Relaxed point defects in Cu3PSe3S (Pmn21)

Each is one defect in a periodic cell, named by the atoms that it adds and removes. Nearby atoms may have rearranged, and its site needn't be the most stable one. Unless it was free, the lattice is the bulk crystal's, which may come from another functional.

One interstitial Se atom (Cu24P8S8Se25, charge -1, atomic moments summing to 0.7 μB), loosely relaxed in r2SCAN:
65
Lattice="7.5868 6.5912 -6.2539 7.5868 -6.5912 -6.2539 -7.5868 6.5912 -6.2539" pbc="T T T"
P 7.589 5.421 -15.647
Cu 3.793 5.749 -15.575
Se 5.733 4.431 -14.853
Se 9.447 4.42 -14.831
S 3.79 7.829 -14.691
Cu 7.912 0.474 -12.569
P 3.791 7.762 -12.584
P 11.38 1.225 -12.542
P 3.784 1.393 -12.488
Cu 1.701 4.4 -12.456
Cu 5.891 4.4 -12.462
Cu 9.405 4.489 -12.454
Cu 1.978 11.172 -12.485
Cu -0.023 7.585 -12.41
Se 1.363 2.048 -11.951
Se 6.233 2.053 -11.945
Se 9.472 2.153 -11.767
Se 3.791 5.646 -11.811
Se 1.972 8.839 -11.77
Se 3.792 -0.755 -11.632
S -0.03 5.499 -11.528
S 7.617 5.505 -11.53
S 0.048 11.775 -11.482
Se 3.803 2.871 -10.656
Cu 1.837 2.091 -9.555
Cu 5.756 2.09 -9.552
P 7.583 -1.17 -9.393
Cu -1.939 2.093 -9.375
Cu 9.523 2.103 -9.38
P -0.041 5.479 -9.435
P 7.628 5.481 -9.437
Cu 3.795 5.676 -9.377
Cu 2.022 8.737 -9.387
Cu -3.793 5.71 -9.27
Cu -1.989 8.728 -9.342
Cu 3.79 -0.761 -9.243
Se 5.726 -2.168 -8.576
Se 9.441 -2.156 -8.594
Se 0.01 0.939 -8.564
Se 7.58 0.938 -8.563
Se -1.856 4.405 -8.61
Se 1.774 4.43 -8.612
Se 5.815 4.43 -8.614
Se 9.443 4.409 -8.605
Se 0.03 7.555 -8.626
S -3.803 7.791 -8.473
S 3.794 7.748 -8.411
S 3.793 1.249 -8.236
Cu 7.26 -6.106 -6.322
Cu 1.84 4.62 -6.252
Cu 5.744 4.612 -6.254
Cu 5.768 -2.103 -6.199
Cu 0.023 1 -6.157
P 3.793 1.106 -6.168
Cu -1.987 4.576 -6.237
Se 5.698 -4.436 -5.509
Se -1.976 2.246 -5.512
Se 5.622 2.248 -5.46
Se 1.966 2.25 -5.464
Se 3.794 5.709 -5.457
Se 3.793 -1.005 -5.387
S -0.056 5.173 -5.226
Cu -2.021 2.148 -3.129
Cu 1.977 2.149 -3.092
Se -0.031 0.965 -2.377

One interstitial Cu atom (Cu25P8S8Se24, charge +1), relaxed in r2SCAN:
65
Lattice="7.5868 6.5912 -6.2539 7.5868 -6.5912 -6.2539 -7.5868 6.5912 -6.2539" pbc="T T T"
P 7.585 5.41 -15.672
Cu 3.793 5.719 -15.557
Se 5.738 4.382 -14.867
Se 9.427 4.368 -14.879
S 3.792 7.804 -14.671
P 3.793 1.073 -12.614
P 11.379 1.143 -12.558
P 3.791 7.814 -12.58
Cu 7.731 0.807 -12.494
Cu 1.878 4.47 -12.453
Cu 5.716 4.473 -12.462
Cu 9.405 4.509 -12.504
Cu -0.002 7.443 -12.461
Cu 1.823 11.086 -12.504
Se 1.938 2.136 -11.783
Se 5.644 2.143 -11.78
Se 9.551 2.208 -11.756
Se 1.935 8.792 -11.76
Se 3.797 5.699 -11.723
S 0.018 5.379 -11.532
S 7.572 5.379 -11.533
S 0.005 11.969 -11.522
Cu 3.781 3.383 -10.514
P 7.589 -1.181 -9.418
Cu 1.974 2.032 -9.365
Cu 5.6 2.034 -9.368
Cu -1.958 2.078 -9.38
Cu 9.541 2.08 -9.379
P -0.01 5.422 -9.437
P 7.599 5.422 -9.437
Cu -3.792 5.658 -9.365
Cu -1.963 8.672 -9.354
Cu 1.981 8.664 -9.38
Cu 3.794 -0.927 -9.348
Cu 3.797 5.644 -9.301
Se 5.747 -2.224 -8.627
Se 9.438 -2.207 -8.608
Se -0.007 0.909 -8.599
Se 7.588 0.911 -8.602
Se -1.839 4.376 -8.631
Se 1.83 4.359 -8.592
Se 5.762 4.359 -8.592
Se 9.428 4.377 -8.628
Se 0.011 7.508 -8.607
S 3.789 1.119 -8.374
S -3.795 7.724 -8.443
S 3.792 7.742 -8.409
Cu 5.773 -2.082 -6.253
P 3.793 1.139 -6.272
Cu -1.814 4.49 -6.253
Cu 7.431 -5.794 -6.238
Cu -0.003 0.852 -6.206
Cu 1.841 4.493 -6.203
Cu 5.746 4.493 -6.203
Se 5.621 -4.382 -5.502
Se 3.796 -0.954 -5.485
Se -1.937 2.2 -5.504
Se 1.942 2.181 -5.486
Se 5.644 2.182 -5.485
Se -3.788 5.613 -5.484
Se 3.793 5.658 -5.449
S -0.002 5.385 -5.269
Cu -1.982 2.07 -3.125
Cu 1.962 2.085 -3.099
Se -0.011 0.916 -2.35

One interstitial P atom (Cu24P9S8Se24, charge +3), loosely relaxed in r2SCAN:
65
Lattice="7.5868 6.5912 -6.2539 7.5868 -6.5912 -6.2539 -7.5868 6.5912 -6.2539" pbc="T T T"
P 7.584 5.311 -15.747
Se 5.715 4.388 -14.915
Se 9.454 4.389 -14.917
S 3.787 7.778 -14.676
P 3.982 1.063 -12.64
P 11.188 1.062 -12.641
P 3.786 7.74 -12.552
Cu 7.586 0.827 -12.496
Cu 1.776 4.467 -12.486
Cu 5.778 4.481 -12.521
Cu 9.388 4.48 -12.527
Cu -0.002 7.524 -12.496
Cu 1.823 11.101 -12.541
Cu 0 1.043 -12.304
Se 2.141 2.185 -11.767
Se 5.723 2.175 -11.788
Se 9.45 2.174 -11.789
Se 3.79 5.635 -11.785
Se 1.945 8.804 -11.793
S -0.003 5.476 -11.552
S -0.001 12.019 -11.591
S 7.585 5.399 -11.523
P -0.003 2.431 -10.38
P 7.585 -1.194 -9.414
Cu 5.633 2.069 -9.393
Cu 9.537 2.072 -9.394
P 7.584 5.416 -9.409
P -0.002 5.471 -9.449
Cu 3.822 5.687 -9.392
Cu -1.948 8.693 -9.425
Cu 1.946 8.694 -9.427
Cu 3.851 -0.88 -9.334
Cu 11.322 -0.88 -9.335
Cu -1.957 2.178 -9.249
Cu 1.952 2.176 -9.248
Se 5.734 4.374 -8.662
Se 9.436 4.375 -8.661
Se 5.744 -2.235 -8.611
Se 9.427 -2.236 -8.612
Se 7.586 0.902 -8.619
Se -1.876 4.481 -8.558
Se 1.871 4.479 -8.558
Se 0.001 7.538 -8.618
Se -0.003 0.82 -8.474
S -3.719 7.731 -8.466
S 3.715 7.73 -8.465
S 3.797 1.186 -8.421
P 3.796 1.146 -6.297
Cu 5.763 4.507 -6.29
Cu 5.805 -2.124 -6.232
Cu -1.82 4.488 -6.201
Cu 1.82 4.489 -6.202
Cu 0 0.946 -5.971
Se 5.446 -4.406 -5.515
Se 3.79 -0.96 -5.531
Se -1.974 2.206 -5.468
Se 1.973 2.205 -5.469
Se 5.638 2.212 -5.538
Se -3.785 5.625 -5.479
Se 3.784 5.625 -5.48
S 0 5.385 -5.259
Cu 3.76 -0.904 -3.136
Cu -1.991 2.041 -3.075
Cu 1.986 2.038 -3.076
Se -0.003 0.93 -2.289

One interstitial P atom (Cu24P9S8Se24, charge +1), loosely relaxed in r2SCAN:
65
Lattice="7.5868 6.5912 -6.2539 7.5868 -6.5912 -6.2539 -7.5868 6.5912 -6.2539" pbc="T T T"
P 7.562 5.41 -15.629
Cu 3.761 5.701 -15.561
Se 5.701 4.381 -14.827
Se 9.405 4.368 -14.841
S 3.791 7.778 -14.663
Cu 7.961 0.518 -12.561
P 11.424 1.163 -12.553
P 3.783 7.792 -12.569
P 3.458 1.205 -12.53
Cu 1.773 4.447 -12.496
Cu 9.351 4.526 -12.474
Cu 1.855 11.135 -12.489
Cu 5.699 4.398 -12.391
Cu -0.01 7.514 -12.404
Se 1.53 2.126 -11.779
Se 1.945 8.814 -11.751
Se 3.775 -0.853 -11.68
Se 9.614 2.194 -11.735
Se 3.742 5.699 -11.727
Se 6.612 2.264 -11.599
S -0.029 5.419 -11.544
S 7.558 5.527 -11.532
S -0.012 11.883 -11.476
P 4.444 2.712 -11.295
P -0.026 5.413 -9.451
P 7.556 -1.211 -9.403
Cu 5.644 1.969 -9.415
Cu 1.949 2.083 -9.421
P 7.554 5.445 -9.428
Cu 1.971 8.674 -9.376
Cu 3.737 -0.893 -9.298
Cu -1.96 2.088 -9.347
Cu 9.552 2.088 -9.343
Cu -3.867 5.736 -9.313
Cu 3.784 5.687 -9.31
Cu -1.975 8.673 -9.314
Se -1.88 4.405 -8.652
Se 1.822 4.377 -8.65
Se 5.7 -2.208 -8.602
Se 9.41 -2.224 -8.614
Se -0.013 0.916 -8.575
Se 5.731 4.396 -8.585
Se 9.393 4.387 -8.62
Se 0.011 7.487 -8.613
Se 7.603 0.885 -8.544
S 3.773 1.165 -8.372
S -3.83 7.795 -8.36
S 3.794 7.766 -8.404
Cu 7.368 -5.913 -6.259
P 3.782 1.145 -6.254
Cu -1.933 4.526 -6.289
Cu 1.833 4.601 -6.29
Cu 5.733 -2.098 -6.221
Cu 0.021 0.985 -6.183
Cu 5.729 4.504 -6.214
Se 5.647 -4.41 -5.489
Se 3.756 -0.945 -5.451
Se -1.981 2.236 -5.493
Se 5.62 2.193 -5.46
Se 1.967 2.263 -5.513
Se 3.792 5.669 -5.449
S -0.054 5.216 -5.247
Cu -1.981 2.095 -3.114
Cu 1.965 2.08 -3.144
Se -0.015 0.93 -2.355

One interstitial P atom (Cu24P9S8Se24, charge +2, atomic moments summing to 0.7 μB), loosely relaxed in r2SCAN:
65
Lattice="7.5868 6.5912 -6.2539 7.5868 -6.5912 -6.2539 -7.5868 6.5912 -6.2539" pbc="T T T"
P 7.585 5.225 -15.758
Se 5.708 4.359 -14.908
Se 9.464 4.359 -14.909
S 3.773 7.765 -14.672
P 3.974 1.106 -12.623
P 11.194 1.107 -12.624
P 3.788 7.746 -12.553
Cu 1.842 11.088 -12.556
Cu 7.586 0.82 -12.497
Cu 1.777 4.47 -12.498
Cu 5.77 4.502 -12.538
Cu 9.402 4.504 -12.54
Cu -0.002 7.503 -12.496
Cu -0.004 0.946 -12.267
Se 2.159 2.192 -11.789
Se 5.75 2.188 -11.792
Se 9.42 2.189 -11.792
Se 3.789 5.645 -11.785
Se 1.946 8.792 -11.781
S -0.002 11.929 -11.579
S -0.001 5.447 -11.536
S 7.586 5.394 -11.528
P -0.002 2.19 -10.261
P 7.585 -1.167 -9.419
Cu 5.624 2.075 -9.418
Cu 9.547 2.078 -9.418
P 7.584 5.432 -9.408
P -0.002 5.468 -9.435
Cu 3.846 5.719 -9.414
Cu -1.971 8.669 -9.423
Cu 1.967 8.669 -9.424
Cu 3.853 -0.881 -9.337
Cu 11.319 -0.883 -9.338
Cu -2.055 2.225 -9.297
Cu 2.046 2.24 -9.287
Se 5.735 4.375 -8.666
Se 9.435 4.377 -8.665
Se 5.751 -2.215 -8.61
Se 9.42 -2.217 -8.61
Se 7.585 0.919 -8.614
Se -1.893 4.521 -8.561
Se 1.891 4.529 -8.557
Se -0.004 7.536 -8.621
Se -0.003 0.796 -8.479
S -3.755 7.753 -8.452
S 3.751 7.754 -8.452
S 3.807 1.177 -8.419
P 3.794 1.154 -6.3
Cu 5.744 4.495 -6.303
Cu 5.81 -2.121 -6.245
Cu -1.831 4.505 -6.204
Cu 1.829 4.507 -6.203
Cu -0.002 0.949 -5.94
Se 5.422 -4.398 -5.539
Se 3.796 -0.946 -5.531
Se -1.971 2.213 -5.464
Se 1.969 2.212 -5.466
Se 5.637 2.201 -5.527
Se -3.788 5.654 -5.477
Se 3.787 5.654 -5.477
S -0.002 5.371 -5.262
Cu 3.742 -0.874 -3.158
Cu -1.966 2.07 -3.08
Cu 1.961 2.068 -3.082
Se -0.002 0.92 -2.259

S in place of one Cu atom (Cu23P8S9Se24, charge +1), loosely relaxed in r2SCAN:
64
Lattice="7.5868 6.5912 -6.2539 7.5868 -6.5912 -6.2539 -7.5868 6.5912 -6.2539" pbc="T T T"
P 7.585 5.324 -15.662
Cu 3.847 5.716 -15.581
Se 5.727 4.338 -14.844
Se 9.443 4.336 -14.846
S 3.786 7.776 -14.648
P 3.785 7.737 -12.551
Cu 7.589 0.8 -12.464
P 11.299 1.149 -12.517
P 3.869 1.15 -12.515
Cu 5.753 4.44 -12.482
Cu 9.408 4.445 -12.484
Cu 1.86 4.518 -12.467
Cu 1.787 11.052 -12.465
Cu -0.002 7.422 -12.417
Se 5.725 2.155 -11.718
Se 9.448 2.16 -11.719
Se 2.169 2.29 -11.656
Se 3.822 5.658 -11.707
Se 1.94 8.764 -11.742
S 7.581 5.359 -11.573
S -0.003 5.348 -11.52
S 0 11.946 -11.437
P 7.583 5.319 -9.489
P 7.585 -1.15 -9.411
P 0 5.412 -9.419
Cu -1.993 8.641 -9.364
Cu 1.996 8.637 -9.368
Cu 3.737 -0.876 -9.326
Cu -1.938 2.047 -9.326
Cu 1.934 2.045 -9.324
Cu 5.634 2.092 -9.332
Cu 9.539 2.094 -9.333
Cu -3.77 5.686 -9.314
Cu 3.765 5.681 -9.32
Se 5.713 -2.138 -8.59
Se 9.458 -2.138 -8.59
Se -0.002 0.86 -8.582
Se 7.587 0.931 -8.559
Se -1.834 4.37 -8.614
Se 1.832 4.367 -8.611
Se 5.736 4.405 -8.595
Se 9.433 4.405 -8.596
Se 0 7.499 -8.608
S 3.799 1.184 -8.394
S -3.793 7.738 -8.372
S 3.793 7.733 -8.374
S 7.577 -5.232 -6.927
P 3.802 1.145 -6.298
Cu 5.715 -2.065 -6.212
Cu 0.004 0.864 -6.193
Cu -1.858 4.53 -6.242
Cu 1.854 4.529 -6.24
Cu 5.798 4.46 -6.209
Se -1.959 2.208 -5.52
Se 1.961 2.206 -5.521
Se 5.644 2.175 -5.485
Se -3.821 5.653 -5.457
Se 3.819 5.652 -5.458
Se 5.411 -4.295 -5.405
Se 3.754 -0.932 -5.448
S -0.002 5.342 -5.258
Cu -2.139 2.24 -3.157
Cu 2.136 2.241 -3.158
Se 0.001 1.075 -2.748

S in place of one P atom (Cu24P7S9Se24, charge +1, atomic moments summing to 1.6 μB), loosely relaxed in r2SCAN:
64
Lattice="7.5868 6.5912 -6.2539 7.5868 -6.5912 -6.2539 -7.5868 6.5912 -6.2539" pbc="T T T"
P 7.588 5.447 -15.682
Cu 3.808 5.67 -15.559
Se 5.758 4.397 -14.859
Se 9.411 4.387 -14.86
S 3.778 7.733 -14.653
P 3.79 1.171 -12.55
P 3.782 7.742 -12.551
Cu 7.577 0.851 -12.492
P 11.381 1.17 -12.547
Cu 1.787 4.511 -12.526
Cu 5.747 4.503 -12.474
Cu 9.416 4.499 -12.473
Cu 1.837 11.106 -12.493
Cu 0 0.893 -12.429
Se 5.642 2.197 -11.752
Se 9.521 2.187 -11.758
Se 1.951 8.806 -11.752
Se 1.958 2.219 -11.733
S -0.024 5.495 -11.715
Se 3.772 5.655 -11.706
S 7.585 5.402 -11.532
S 0.004 11.997 -11.531
S -0.023 5.441 -9.545
P 7.584 -1.166 -9.435
Cu 5.6 2.103 -9.366
Cu 9.57 2.095 -9.376
P 7.584 5.44 -9.427
Cu -1.951 8.684 -9.357
Cu 1.944 8.671 -9.365
Cu 3.768 -0.94 -9.32
Cu -1.999 2.119 -9.33
Cu 2.038 2.119 -9.334
Cu -3.832 5.719 -9.308
Cu 3.814 5.729 -9.307
Se 5.743 -2.225 -8.667
Se 7.586 0.954 -8.655
Se 9.426 -2.213 -8.645
Se 0.016 0.968 -8.621
Se 5.75 4.393 -8.619
Se 9.418 4.385 -8.618
Se -0.005 7.556 -8.605
Se -2.043 4.348 -8.544
Se 2.085 4.32 -8.516
S 3.826 1.112 -8.393
S -3.802 7.803 -8.401
S 3.795 7.81 -8.399
Cu 5.767 -2.087 -6.3
Cu 7.593 0.96 -6.282
P 3.809 1.148 -6.294
Cu 0.015 0.867 -6.237
Cu -1.854 4.493 -6.224
Cu 1.87 4.479 -6.214
Cu 5.758 4.521 -6.242
Se 5.629 -4.366 -5.484
Se 3.802 -0.938 -5.453
Se -1.943 2.174 -5.503
Se 1.947 2.166 -5.491
Se 5.635 2.22 -5.491
Se -3.804 5.677 -5.457
Se 3.809 5.679 -5.444
S 0.009 5.378 -5.292
Cu -1.953 2.053 -3.133
Cu 1.952 2.067 -3.12
Se 0 0.924 -2.319

Se in place of one Cu atom (Cu23P8S8Se25, charge +1), loosely relaxed in r2SCAN:
64
Lattice="7.5868 6.5912 -6.2539 7.5868 -6.5912 -6.2539 -7.5868 6.5912 -6.2539" pbc="T T T"
P 7.583 5.313 -15.656
Cu 3.843 5.716 -15.583
Se 5.72 4.336 -14.844
Se 9.447 4.335 -14.846
S 3.785 7.773 -14.648
P 3.791 7.742 -12.552
Cu 7.595 0.795 -12.466
P 3.887 1.135 -12.529
P 11.285 1.131 -12.532
Cu 5.749 4.427 -12.486
Cu 9.411 4.438 -12.488
Cu 1.871 4.583 -12.481
Cu 1.786 11.044 -12.467
Cu 0.001 7.423 -12.417
Se 5.731 2.143 -11.721
Se 9.451 2.152 -11.722
Se 3.837 5.669 -11.7
Se 1.942 8.763 -11.743
Se 2.215 2.335 -11.649
S 7.579 5.342 -11.581
S -0.008 5.344 -11.522
S -0.002 11.918 -11.431
P 7.583 5.315 -9.493
P 7.587 -1.154 -9.411
P -0.002 5.406 -9.419
Cu -1.983 8.645 -9.366
Cu 1.983 8.644 -9.369
Cu 3.739 -0.875 -9.326
Cu -1.937 2.039 -9.321
Cu 1.933 2.043 -9.316
Cu 5.632 2.086 -9.334
Cu 9.541 2.092 -9.335
Cu -3.774 5.676 -9.306
Cu 3.773 5.664 -9.312
Se 5.71 -2.138 -8.593
Se 9.463 -2.142 -8.596
Se -0.002 0.851 -8.588
Se 7.587 0.926 -8.56
Se -1.835 4.363 -8.614
Se 1.831 4.363 -8.608
Se 5.741 4.394 -8.595
Se 9.43 4.4 -8.596
Se -0.001 7.492 -8.604
S 3.799 1.183 -8.393
S -3.786 7.735 -8.379
S 3.78 7.723 -8.382
Se 7.601 -5.101 -6.835
P 3.797 1.147 -6.298
Cu 5.699 -2.019 -6.221
Cu 0.004 0.856 -6.186
Cu 5.797 4.449 -6.212
Cu -1.857 4.527 -6.241
Cu 1.848 4.522 -6.236
Se -1.965 2.214 -5.518
Se 1.965 2.211 -5.527
Se 5.643 2.17 -5.487
Se -3.824 5.649 -5.459
Se 3.818 5.644 -5.462
Se 5.381 -4.269 -5.403
Se 3.74 -0.924 -5.44
S -0.004 5.341 -5.257
Cu 2.128 2.231 -3.151
Cu -2.146 2.24 -3.142
Se -0.004 1.046 -2.81

Cu in place of one S atom (Cu25P8S7Se24, charge +1), relaxed in r2SCAN:
64
Lattice="7.5868 6.5912 -6.2539 7.5868 -6.5912 -6.2539 -7.5868 6.5912 -6.2539" pbc="T T T"
P 7.587 5.445 -15.656
Cu 3.838 5.709 -15.584
Se 5.753 4.391 -14.849
Se 9.424 4.398 -14.85
S 3.783 7.769 -14.66
Cu 2.095 4.385 -12.658
P 3.784 1.165 -12.56
P 11.391 1.167 -12.556
P 3.793 7.761 -12.568
Cu 5.719 4.514 -12.455
Cu 9.446 4.513 -12.459
Cu 1.819 11.086 -12.461
Cu 0 0.863 -12.45
Cu 7.585 0.896 -12.435
Se 5.627 2.199 -11.756
Se 9.547 2.199 -11.757
Se 1.924 2.196 -11.725
Cu 0.014 5.456 -11.711
Se 3.746 5.675 -11.671
Se 1.946 8.788 -11.704
S 7.584 5.382 -11.526
S 0.001 12 -11.505
P 7.588 -1.172 -9.457
P -0.001 5.441 -9.507
Cu 5.599 2.112 -9.379
Cu 9.577 2.117 -9.382
P 7.585 5.42 -9.415
Cu 3.762 -0.887 -9.336
Cu -1.976 2.102 -9.339
Cu 1.976 2.107 -9.342
Cu -3.768 5.677 -9.27
Cu 3.766 5.678 -9.268
Cu -1.946 8.685 -9.318
Cu 1.943 8.693 -9.315
Se 5.724 -2.227 -8.706
Se 9.457 -2.229 -8.717
Se 7.59 0.94 -8.667
Se 0.002 0.94 -8.604
Se -1.822 4.388 -8.608
Se 1.822 4.39 -8.605
Se 5.744 4.393 -8.597
Se 9.429 4.394 -8.597
Se 0 7.503 -8.584
S 3.802 1.175 -8.41
S -3.794 7.772 -8.399
S 3.787 7.773 -8.395
Cu 5.494 -2.197 -6.391
P 3.795 1.17 -6.318
Cu 7.584 1.195 -6.349
Cu 0.002 0.839 -6.225
Cu -1.843 4.497 -6.226
Cu 1.847 4.499 -6.22
Cu 5.768 4.496 -6.207
Se 5.667 -4.391 -5.469
Se -1.945 2.183 -5.512
Se 1.945 2.181 -5.511
Se 5.64 2.2 -5.451
Se -3.807 5.674 -5.47
Se 3.81 5.676 -5.465
Se 3.828 -0.913 -5.418
S -0.001 5.402 -5.279
Cu -1.975 2.038 -3.136
Cu 1.959 2.028 -3.135
Se -0.009 0.915 -2.337

Cu in place of one S atom (Cu25P8S7Se24, charge -1), loosely relaxed in r2SCAN:
64
Lattice="7.5868 6.5912 -6.2539 7.5868 -6.5912 -6.2539 -7.5868 6.5912 -6.2539" pbc="T T T"
P 7.587 5.435 -15.643
Cu 3.83 5.735 -15.587
Se 5.74 4.387 -14.851
Se 9.436 4.388 -14.85
S 3.837 7.802 -14.695
Cu 2.019 4.444 -12.674
P 3.81 7.739 -12.589
Cu 0.002 0.728 -12.494
Cu 7.587 0.819 -12.51
P 3.833 1.195 -12.517
P 11.343 1.195 -12.518
Cu 5.712 4.476 -12.456
Cu 9.463 4.476 -12.455
Cu 1.846 11.109 -12.489
Se 5.743 2.157 -11.772
Se 9.431 2.156 -11.776
Se 1.668 2.322 -11.729
Se 3.739 5.646 -11.698
Se 1.97 8.79 -11.73
S 7.587 5.355 -11.532
S 0 11.929 -11.5
Cu 0.005 4.049 -11.187
P 7.588 -1.177 -9.457
P 0.001 5.415 -9.467
Cu 5.598 2.066 -9.396
Cu 9.576 2.072 -9.402
Cu -1.889 2.191 -9.357
Cu 1.89 2.19 -9.359
P 7.586 5.387 -9.428
Cu 3.758 -0.855 -9.334
Cu -3.762 5.687 -9.292
Cu 3.763 5.686 -9.292
Cu -1.955 8.686 -9.343
Cu 1.954 8.689 -9.343
Se 5.72 -2.226 -8.731
Se 9.455 -2.228 -8.729
Se 7.589 0.923 -8.643
Se 5.733 4.37 -8.621
Se 9.441 4.371 -8.621
Se 0 7.524 -8.626
Se 0.001 0.917 -8.539
Se -1.836 4.437 -8.496
Se 1.837 4.435 -8.494
S 3.748 1.21 -8.439
S -3.755 7.757 -8.386
S 3.753 7.756 -8.388
Cu 5.573 -2.143 -6.421
P 3.777 1.146 -6.333
Cu 7.587 1.268 -6.339
Cu 0.001 0.836 -6.158
Cu 5.74 4.515 -6.235
Cu -1.854 4.476 -6.144
Cu 1.856 4.477 -6.142
Se 5.934 -4.259 -5.471
Se -1.949 2.148 -5.467
Se 1.951 2.147 -5.467
Se 5.619 2.199 -5.475
Se -3.796 5.661 -5.458
Se 3.797 5.659 -5.457
Se 3.85 -0.948 -5.444
S 0 5.374 -5.297
Cu -1.982 1.999 -3.08
Cu 1.981 1.999 -3.08
Se -0.001 0.879 -2.344

Cu in place of one S atom (Cu25P8S7Se24, charge -3), relaxed in r2SCAN:
64
Lattice="7.5868 6.5912 -6.2539 7.5868 -6.5912 -6.2539 -7.5868 6.5912 -6.2539" pbc="T T T"
Cu 3.873 6.039 -15.69
P 7.587 5.261 -15.555
Se 5.474 4.449 -14.874
Se 9.701 4.449 -14.873
S 3.843 7.991 -14.689
Cu 2.147 4.408 -12.702
P 3.831 1.208 -12.557
P 11.344 1.209 -12.559
P 3.813 7.75 -12.572
Cu 7.585 0.726 -12.485
Cu 5.67 4.474 -12.483
Cu 9.504 4.476 -12.483
Cu 1.817 11.101 -12.509
Se 5.768 2.132 -11.788
Se 9.404 2.132 -11.795
Se 1.62 2.346 -11.729
Se 1.975 8.802 -11.704
S 7.587 5.345 -11.58
Se 3.753 5.67 -11.623
S -0.002 11.923 -11.471
Cu 0.004 4.129 -11.277
P 0 5.447 -9.498
P 7.587 5.422 -9.465
Cu 3.718 -0.554 -9.434
Cu 5.675 1.92 -9.417
Cu 9.498 1.937 -9.425
Cu -1.813 2.148 -9.375
Cu 1.809 2.148 -9.376
P 7.587 -1.469 -9.275
Cu -1.99 8.742 -9.303
Cu 1.99 8.744 -9.307
Cu 3.785 5.545 -9.203
Cu -3.784 5.551 -9.209
Se 5.338 -2.177 -8.755
Se 9.837 -2.176 -8.755
Se 7.592 0.761 -8.597
Se 5.789 4.313 -8.649
Se 9.387 4.318 -8.646
Se 0.001 7.577 -8.616
Se -0.001 0.826 -8.54
Se -1.787 4.417 -8.495
Se 1.786 4.414 -8.492
S 3.74 1.399 -8.432
S -3.742 7.655 -8.41
S 3.738 7.651 -8.412
Cu 5.45 -2.183 -6.449
Cu 7.591 -5.89 -6.261
P 3.774 1.158 -6.316
Cu 7.586 1.293 -6.338
Cu 5.769 4.505 -6.259
Cu 0 0.839 -6.166
Cu -1.824 4.492 -6.131
Cu 1.829 4.493 -6.128
Se 5.986 -4.238 -5.472
Se -1.953 2.162 -5.455
Se 1.955 2.162 -5.455
Se -3.809 5.69 -5.503
Se 3.812 5.69 -5.504
Se 3.838 -0.924 -5.373
Se 5.613 2.209 -5.447
S 0.001 5.322 -5.173
Cu -2.045 2.071 -3.054
Cu 2.041 2.072 -3.054
Se -0.001 0.952 -2.369

Cu in place of one Se atom (Cu25P8S8Se23, charge +1), loosely relaxed in r2SCAN:
64
Lattice="7.5868 6.5912 -6.2539 7.5868 -6.5912 -6.2539 -7.5868 6.5912 -6.2539" pbc="T T T"
P 7.586 5.605 -15.758
Cu 3.807 5.638 -15.572
Se 5.794 4.447 -14.911
Se 9.378 4.448 -14.911
S 3.829 7.707 -14.666
P 3.81 1.118 -12.559
P 11.363 1.116 -12.558
Cu 7.588 0.857 -12.468
Cu 1.828 4.517 -12.475
Cu 5.784 4.475 -12.545
Cu 9.389 4.475 -12.545
Cu 0.001 7.457 -12.463
P 3.793 7.718 -12.547
Cu 1.869 11.04 -12.549
Se 5.631 2.186 -11.759
Se 9.544 2.186 -11.759
Se 1.963 8.767 -11.754
Se 1.89 2.178 -11.743
Se 3.826 5.63 -11.729
S 0 11.825 -11.61
S 0 5.399 -11.524
S 7.587 5.351 -11.534
Cu -0.008 1.173 -10.05
P 7.587 -1.163 -9.397
Cu 5.567 2.037 -9.385
Cu 9.606 2.037 -9.383
Cu -2.216 2.324 -9.435
Cu 2.206 2.319 -9.435
P 7.587 5.362 -9.424
P 0.001 5.497 -9.433
Cu -1.982 8.735 -9.363
Cu 1.988 8.736 -9.363
Cu 3.779 -0.952 -9.318
Cu -3.77 5.723 -9.335
Cu 3.771 5.718 -9.335
Se 5.713 4.356 -8.661
Se 9.463 4.356 -8.661
Se 5.745 -2.21 -8.601
Se 9.429 -2.211 -8.598
Se 7.586 0.935 -8.601
Se 1.815 4.448 -8.559
Se -1.813 4.452 -8.56
Se 0.002 7.583 -8.61
S 3.757 1.118 -8.415
S -3.793 7.783 -8.404
S 3.794 7.779 -8.404
Cu 7.587 -5.879 -6.255
P 3.793 1.127 -6.294
Cu 5.718 4.445 -6.294
Cu 5.758 -2.073 -6.224
Cu -1.828 4.535 -6.189
Cu 1.828 4.535 -6.189
Cu 0 0.946 -5.662
Se 5.699 -4.411 -5.488
Se 3.76 -0.96 -5.475
Se -1.963 2.224 -5.51
Se 1.964 2.224 -5.509
Se 5.624 2.173 -5.5
Se -3.813 5.642 -5.463
Se 3.813 5.64 -5.463
S 0 5.398 -5.24
Cu -1.957 2.084 -3.114
Cu 1.956 2.085 -3.113
Se 0 0.882 -2.366
